Relaxed structures: Fm-3m NaCl(100) on Pbam PbZrO3(100)

6 cells of NaCl(100) on 1 of PbZrO3(100), with [011] along [001]; the film is strained by +4.4% and +0.2% in the plane and −0.7% along its normal. The learned potential PET-MAD placed the film on the substrate, for up to three pairs of terminations. DFT then relaxed up to 6 Å on each side of the interface, with the rest of the substrate held and the rest of the film rigid, and the same atoms of each slab alone.

The interface (42 Cl, 42 Na, 84 O, 28 Pb and 28 Zr atoms), relaxed in r2SCAN+rVV10:
224
Lattice="8.193 0 0 0 11.8044 0 0 0 53.76" pbc="T T F"
O 0.012 1.425 6.869
O 4.096 1.377 6.932
Zr 2.069 1.296 7.484
Zr 6.126 1.264 7.472
Pb 8.155 4.048 7.627
Pb 4.178 4.566 7.687
Pb 8.129 7.485 8.333
O 6.296 2.93 8.45
O 1.898 2.95 8.496
O 5.843 5.673 8.649
O 2.515 5.718 8.67
O 2.061 11.709 8.759
O 6.102 11.785 8.847
O 6.601 8.797 8.953
O 1.728 8.575 9.178
O 0.02 4.567 9.846
Pb 3.655 7.378 9.819
O 4.118 3.993 10.067
Zr 6.157 10.19 10.232
Zr 2.071 4.438 10.292
Zr 6.132 4.52 10.32
Zr 1.995 10.26 10.253
O 4.073 9.98 10.406
Pb 4.146 1.39 10.609
Pb 8.167 1.464 10.568
O 8.188 10.736 10.678
O 6.383 2.796 11.513
O 1.809 2.853 11.565
O 2.296 5.982 11.606
O 2.432 0.032 11.722
O 5.747 0.02 11.739
O 5.976 5.851 11.779
O 1.865 9.049 12.015
O 6.354 9.026 11.98
O 0 1.11 12.906
Pb 4.096 10.354 12.918
O 4.096 1.858 13.048
Pb 0 10.284 12.961
Zr 2.051 1.469 13.25
Zr 6.142 1.469 13.25
Zr 2.051 7.371 13.15
Zr 6.142 7.371 13.15
Pb 0 4.382 13.439
O 4.096 7.76 13.352
Pb 4.096 4.452 13.481
O 0 7.013 13.494
O 1.786 3.086 14.488
O 6.407 3.086 14.488
O 2.232 0 14.67
O 5.961 0 14.67
O 2.439 5.902 14.67
O 5.754 5.902 14.67
O 1.786 8.718 14.852
O 6.407 8.718 14.852
O 0 4.792 15.846
Pb 0 7.422 15.902
Pb 4.096 7.352 15.859
O 4.096 4.045 15.989
Zr 2.051 10.335 16.09
Zr 6.142 10.335 16.09
Zr 2.051 4.433 16.19
Zr 6.142 4.433 16.19
O 4.096 9.947 16.292
Pb 0 1.52 16.379
Pb 4.096 1.45 16.422
O 0 10.694 16.434
O 1.786 2.816 17.429
O 6.407 2.816 17.429
O 2.439 0 17.61
O 5.754 0 17.61
O 2.232 5.902 17.61
O 5.961 5.902 17.61
O 1.786 8.989 17.792
O 6.407 8.989 17.792
O 0 1.11 18.786
Pb 0 10.284 18.842
Pb 4.096 10.354 18.799
O 4.096 1.858 18.929
Zr 2.051 7.371 19.03
Zr 6.142 7.371 19.03
Zr 2.051 1.469 19.13
Zr 6.142 1.469 19.13
O 4.096 7.76 19.232
Pb 0 4.382 19.319
Pb 4.096 4.452 19.362
O 0 7.013 19.375
O 1.786 3.086 20.369
O 6.407 3.086 20.369
O 2.232 0 20.551
O 5.961 0 20.551
O 2.439 5.902 20.551
O 5.754 5.902 20.551
O 1.786 8.718 20.732
O 6.407 8.718 20.732
O 0 4.792 21.727
Pb 4.096 7.352 21.739
Pb 0 7.422 21.782
O 4.096 4.045 21.869
Zr 2.051 10.335 21.971
Zr 6.142 10.335 21.971
Zr 2.051 4.433 22.071
Zr 6.142 4.433 22.071
O 4.096 9.947 22.172
Pb 4.026 1.412 22.338
Pb 8.177 1.505 22.308
O 0.001 10.636 22.322
O 1.812 2.792 23.273
O 5.774 0.062 23.443
O 6.001 6.017 23.363
O 2.418 0.016 23.46
O 6.523 2.981 23.514
O 2.285 5.825 23.598
O 1.881 9.009 23.682
O 6.298 9.095 23.748
O 8.185 1.026 24.594
Pb 4.151 10.334 24.611
Pb 8.17 10.299 24.696
O 4.075 1.783 24.866
Zr 6.118 7.316 24.868
Zr 2.06 7.382 24.907
Zr 1.995 1.453 25.044
Zr 6.118 1.498 25.077
O 0.003 7.327 25.236
O 4.107 7.828 25.162
Pb 7.893 4.264 25.366
Pb 3.53 4.385 25.408
O 1.694 3.148 26.071
O 5.867 6.033 26.418
O 6.078 11.676 26.374
O 6.714 2.784 26.473
O 2.44 6.073 26.491
O 2.063 11.783 26.481
O 6.306 8.744 26.739
O 1.858 8.773 26.702
Pb 4.202 7.202 27.448
Pb 8.17 7.568 27.507
Zr 2.05 10.397 27.799
Zr 6.118 10.396 27.791
O 4.089 10.162 28.212
O 8.178 10.192 28.289
Na 7.617 2.513 28.513
Cl 6.097 0.311 30.015
Cl 2.084 0.208 30.103
Na 3.971 2.361 30.168
Cl 2.027 4.324 30.218
Cl 6.051 4.302 30.177
Cl 2.012 8.252 30.324
Cl 6.155 8.267 30.339
Na 8.159 6.093 30.449
Na 4.024 6.174 30.477
Na 4.085 10.117 30.485
Na 8.18 10.218 30.525
Na 1.99 0.392 33.039
Na 6.149 0.401 33.047
Cl 4.067 2.277 32.989
Na 1.975 4.202 33.005
Na 6.151 4.199 33.003
Cl 8.16 2.28 33.105
Cl 4.074 6.234 33.127
Cl 8.16 6.245 33.114
Na 2.024 8.203 33.108
Na 6.12 8.201 33.115
Cl 4.082 10.205 33.129
Cl 8.163 10.193 33.149
Cl 2.02 0.335 35.851
Cl 6.117 0.335 35.851
Na 4.069 2.302 35.851
Na 8.165 2.302 35.851
Cl 2.02 4.27 35.851
Cl 6.117 4.27 35.851
Na 4.069 6.237 35.851
Na 8.165 6.237 35.851
Cl 2.02 8.204 35.851
Cl 6.117 8.204 35.851
Na 4.069 10.172 35.851
Na 8.165 10.172 35.851
Na 2.02 0.335 38.607
Na 6.117 0.335 38.607
Cl 4.069 2.302 38.607
Cl 8.165 2.302 38.607
Na 2.02 4.27 38.607
Na 6.117 4.27 38.607
Cl 4.069 6.237 38.607
Cl 8.165 6.237 38.607
Na 2.02 8.204 38.607
Na 6.117 8.204 38.607
Cl 4.069 10.172 38.607
Cl 8.165 10.172 38.607
Cl 2.02 0.335 41.362
Cl 6.117 0.335 41.362
Na 4.069 2.302 41.362
Na 8.165 2.302 41.362
Cl 2.02 4.27 41.362
Cl 6.117 4.27 41.362
Na 4.069 6.237 41.362
Na 8.165 6.237 41.362
Cl 2.02 8.204 41.362
Cl 6.117 8.204 41.362
Na 4.069 10.172 41.362
Na 8.165 10.172 41.362
Na 2.031 0.341 44.138
Na 6.128 0.341 44.138
Cl 4.068 2.301 44.107
Cl 8.164 2.301 44.107
Na 2.031 4.275 44.138
Na 6.128 4.275 44.138
Cl 4.068 6.236 44.107
Cl 8.164 6.236 44.107
Na 2.031 8.21 44.138
Na 6.128 8.21 44.138
Cl 4.068 10.171 44.107
Cl 8.164 10.171 44.107
Na 4.071 2.302 46.824
Na 8.167 2.302 46.824
Na 4.071 6.236 46.824
Na 8.167 6.236 46.824
Na 4.071 10.171 46.824
Na 8.167 10.171 46.824
Cl 2.021 0.332 46.925
Cl 6.118 0.332 46.925
Cl 2.021 4.267 46.925
Cl 6.118 4.267 46.925
Cl 2.021 8.202 46.925
Cl 6.118 8.202 46.925

The strained slab of Fm-3m NaCl(100) alone (42 Cl and 42 Na atoms), relaxed in r2SCAN+rVV10:
84
Lattice="8.193 0 0 0 11.8044 0 0 0 30.24" pbc="T T F"
Cl 2.029 0.336 6.807
Cl 6.126 0.332 6.805
Cl 2.031 4.271 6.803
Cl 6.129 4.271 6.807
Cl 2.032 8.205 6.805
Cl 6.127 8.2 6.809
Na 4.076 2.299 6.909
Na 8.176 2.306 6.908
Na 4.077 6.237 6.909
Na 8.182 6.234 6.908
Na 4.082 10.171 6.907
Na 8.172 10.168 6.903
Na 2.026 0.331 9.584
Na 6.127 0.332 9.582
Cl 4.08 2.3 9.619
Cl 8.174 2.302 9.618
Na 2.031 4.27 9.585
Na 6.128 4.272 9.584
Cl 4.077 6.234 9.62
Cl 8.179 6.238 9.62
Na 2.035 8.212 9.584
Na 6.125 8.195 9.588
Cl 4.074 10.165 9.619
Cl 8.171 10.172 9.621
Cl 2.029 0.337 12.364
Cl 6.126 0.337 12.364
Na 4.078 2.304 12.364
Na 8.174 2.304 12.364
Cl 2.029 4.272 12.364
Cl 6.126 4.272 12.364
Na 4.078 6.239 12.364
Na 8.174 6.239 12.364
Cl 2.029 8.206 12.364
Cl 6.126 8.206 12.364
Na 4.078 10.174 12.364
Na 8.174 10.174 12.364
Na 2.029 0.337 15.119
Na 6.126 0.337 15.119
Cl 4.078 2.304 15.119
Cl 8.174 2.304 15.119
Na 2.029 4.272 15.119
Na 6.126 4.272 15.119
Cl 4.078 6.239 15.119
Cl 8.174 6.239 15.119
Na 2.029 8.206 15.119
Na 6.126 8.206 15.119
Cl 4.078 10.174 15.119
Cl 8.174 10.174 15.119
Cl 2.029 0.337 17.875
Cl 6.126 0.337 17.875
Na 4.078 2.304 17.875
Na 8.174 2.304 17.875
Cl 2.029 4.272 17.875
Cl 6.126 4.272 17.875
Na 4.078 6.239 17.875
Na 8.174 6.239 17.875
Cl 2.029 8.206 17.875
Cl 6.126 8.206 17.875
Na 4.078 10.174 17.875
Na 8.174 10.174 17.875
Cl 4.077 2.303 20.62
Cl 8.173 2.303 20.62
Cl 4.077 6.238 20.62
Cl 8.173 6.238 20.62
Cl 4.077 10.172 20.62
Cl 8.173 10.172 20.62
Na 2.04 0.343 20.65
Na 6.137 0.343 20.65
Na 2.04 4.277 20.65
Na 6.137 4.277 20.65
Na 2.04 8.212 20.65
Na 6.137 8.212 20.65
Na 4.08 2.304 23.336
Na 8.176 2.304 23.336
Na 4.08 6.238 23.336
Na 8.176 6.238 23.336
Na 4.08 10.173 23.336
Na 8.176 10.173 23.336
Cl 2.03 0.334 23.438
Cl 6.127 0.334 23.438
Cl 2.03 4.269 23.438
Cl 6.127 4.269 23.438
Cl 2.03 8.204 23.438
Cl 6.127 8.204 23.438

The interface (42 Cl, 42 Na, 84 O, 28 Pb and 28 Zr atoms), relaxed in r2SCAN+rVV10:
224
Lattice="8.193 0 0 0 11.8044 0 0 0 53.76" pbc="T T F"
O 0.007 1.377 6.87
O 4.104 1.502 6.925
Zr 2.041 1.475 7.463
Zr 6.163 1.473 7.463
Pb 8.182 10.057 7.548
Pb 4.089 4.586 7.737
O 2.058 3.02 8.575
O 6.141 3.011 8.583
O 6.246 11.742 8.66
O 1.964 11.758 8.675
O 1.409 8.964 8.85
O 2.587 5.87 8.867
O 5.597 5.867 8.867
O 6.775 8.955 8.85
Pb 8.192 7.52 9.949
Pb 4.096 7.162 10.014
O 4.095 3.99 10.213
O 8.192 4.584 10.208
Zr 2.071 10.354 10.223
Zr 6.12 10.352 10.225
Zr 1.996 4.463 10.251
Zr 6.194 4.461 10.25
O 4.096 9.983 10.344
Pb 8.191 1.55 10.492
Pb 4.093 1.709 10.561
O 0 10.818 10.635
O 1.896 2.721 11.48
O 6.296 2.724 11.485
O 2.292 5.879 11.736
O 5.897 5.881 11.734
O 1.703 8.872 11.752
O 6.491 8.872 11.751
O 2.407 11.7 11.797
O 5.786 11.702 11.793
O 0 1.11 12.872
Pb 0 10.284 12.927
Pb 4.096 10.354 12.884
O 4.096 1.858 13.014
Zr 2.051 7.371 13.116
Zr 6.142 7.371 13.116
Zr 2.051 1.469 13.216
Zr 6.142 1.469 13.216
O 4.096 7.76 13.318
Pb 0 4.382 13.405
Pb 4.096 4.452 13.447
O 0 7.013 13.46
O 1.786 3.086 14.454
O 6.407 3.086 14.454
O 2.232 0 14.636
O 5.961 0 14.636
O 2.439 5.902 14.636
O 5.754 5.902 14.636
O 1.786 8.718 14.818
O 6.407 8.718 14.818
O 0 4.792 15.812
Pb 4.096 7.352 15.825
Pb 0 7.422 15.867
O 4.096 4.045 15.954
Zr 2.051 10.335 16.056
Zr 6.142 10.335 16.056
Zr 2.051 4.433 16.156
Zr 6.142 4.433 16.156
Pb 0 1.52 16.345
O 4.096 9.947 16.258
Pb 4.096 1.45 16.388
O 0 10.694 16.4
O 1.786 2.816 17.395
O 6.407 2.816 17.395
O 2.439 0 17.576
O 5.754 0 17.576
O 2.232 5.902 17.576
O 5.961 5.902 17.576
O 1.786 8.989 17.758
O 6.407 8.989 17.758
O 0 1.11 18.752
Pb 0 10.284 18.808
Pb 4.096 10.354 18.765
O 4.096 1.858 18.895
Zr 2.051 7.371 18.996
Zr 6.142 7.371 18.996
Zr 2.051 1.469 19.096
Zr 6.142 1.469 19.096
O 4.096 7.76 19.198
Pb 0 4.382 19.285
Pb 4.096 4.452 19.328
O 0 7.013 19.341
O 1.786 3.086 20.335
O 6.407 3.086 20.335
O 2.232 0 20.517
O 5.961 0 20.517
O 2.439 5.902 20.517
O 5.754 5.902 20.517
O 1.786 8.718 20.698
O 6.407 8.718 20.698
O 0 4.792 21.692
Pb 0 7.422 21.748
Pb 4.096 7.352 21.705
O 4.096 4.045 21.835
Zr 2.051 10.335 21.937
Zr 6.142 10.335 21.937
Zr 2.051 4.433 22.037
Zr 6.142 4.433 22.037
O 4.096 9.947 22.138
Pb 4.096 1.335 22.171
Pb 0 1.464 22.299
O 0 10.603 22.297
O 2.39 0.119 23.331
O 5.803 0.12 23.331
O 1.669 2.942 23.422
O 6.524 2.942 23.423
O 2.307 5.95 23.406
O 5.886 5.95 23.405
O 1.944 9.1 23.702
O 6.25 9.1 23.702
O 0 0.963 24.577
Pb 4.096 10.086 24.6
Pb 0 10.239 24.692
O 4.096 1.818 24.842
Zr 2.096 1.452 24.938
Zr 6.096 1.452 24.938
Zr 1.994 7.342 24.895
Zr 6.199 7.342 24.894
O 0 7.29 24.98
O 4.097 7.812 24.995
Pb 4.096 4.64 25.085
Pb 8.192 4.23 25.201
O 1.433 2.829 26.282
O 6.759 2.829 26.283
O 2.594 5.926 26.259
O 5.6 5.926 26.259
O 1.904 0.021 26.476
O 6.289 0.02 26.476
O 2.085 8.782 26.61
O 6.108 8.782 26.61
Pb 4.097 7.217 27.355
Pb 0 1.536 27.476
Zr 2.047 10.313 27.739
Zr 6.147 10.313 27.739
O 4.097 10.408 28.225
O 0 10.47 28.276
Na 0 6.774 30.125
Na 4.096 2.845 30.192
Cl 2.06 0.843 30.302
Cl 6.133 0.843 30.302
Cl 2.051 4.818 30.314
Cl 6.141 4.819 30.314
Cl 2.044 8.78 30.278
Cl 6.149 8.78 30.278
Na -0.001 2.927 30.475
Na 4.096 6.744 30.481
Na 0 10.742 30.494
Na 4.097 10.749 30.454
Cl 0 6.787 33.047
Na 2.07 0.882 33.09
Na 6.123 0.882 33.09
Cl 0 2.827 33.144
Cl 4.096 2.841 33.067
Na 2.046 4.81 33.071
Na 6.146 4.81 33.071
Cl 4.096 6.797 33.145
Na 2.028 8.738 33.097
Na 6.165 8.738 33.097
Cl 4.097 10.692 33.145
Cl 0 10.717 33.161
Cl 2.048 0.875 35.872
Cl 6.145 0.875 35.872
Na 0 2.842 35.872
Na 4.096 2.842 35.872
Cl 2.048 4.809 35.872
Cl 6.145 4.809 35.872
Na 0 6.777 35.872
Na 4.096 6.777 35.872
Cl 2.048 8.744 35.872
Cl 6.145 8.744 35.872
Na 0 10.712 35.872
Na 4.096 10.712 35.872
Na 2.048 0.875 38.627
Na 6.145 0.875 38.627
Cl 0 2.842 38.627
Cl 4.096 2.842 38.627
Na 2.048 4.809 38.627
Na 6.145 4.809 38.627
Cl 0 6.777 38.627
Cl 4.096 6.777 38.627
Na 2.048 8.744 38.627
Na 6.145 8.744 38.627
Cl 0 10.712 38.627
Cl 4.096 10.712 38.627
Cl 2.048 0.875 41.383
Cl 6.145 0.875 41.383
Na 0 2.842 41.383
Na 4.096 2.842 41.383
Cl 2.048 4.809 41.383
Cl 6.145 4.809 41.383
Na 0 6.777 41.383
Na 4.096 6.777 41.383
Cl 2.048 8.744 41.383
Cl 6.145 8.744 41.383
Na 0 10.712 41.383
Na 4.096 10.712 41.383
Cl -0.001 2.841 44.128
Cl 4.096 2.841 44.128
Cl -0.001 6.776 44.128
Cl 4.096 6.776 44.128
Cl -0.001 10.71 44.128
Cl 4.096 10.71 44.128
Na 2.059 0.88 44.159
Na 6.155 0.88 44.159
Na 2.059 4.815 44.159
Na 6.155 4.815 44.159
Na 2.059 8.75 44.159
Na 6.155 8.75 44.159
Na 0.002 2.841 46.844
Na 4.099 2.841 46.844
Na 0.002 6.776 46.844
Na 4.099 6.776 46.844
Na 0.002 10.711 46.844
Na 4.099 10.711 46.844
Cl 2.049 0.872 46.946
Cl 6.146 0.872 46.946
Cl 2.049 4.807 46.946
Cl 6.146 4.807 46.946
Cl 2.049 8.742 46.946
Cl 6.146 8.742 46.946
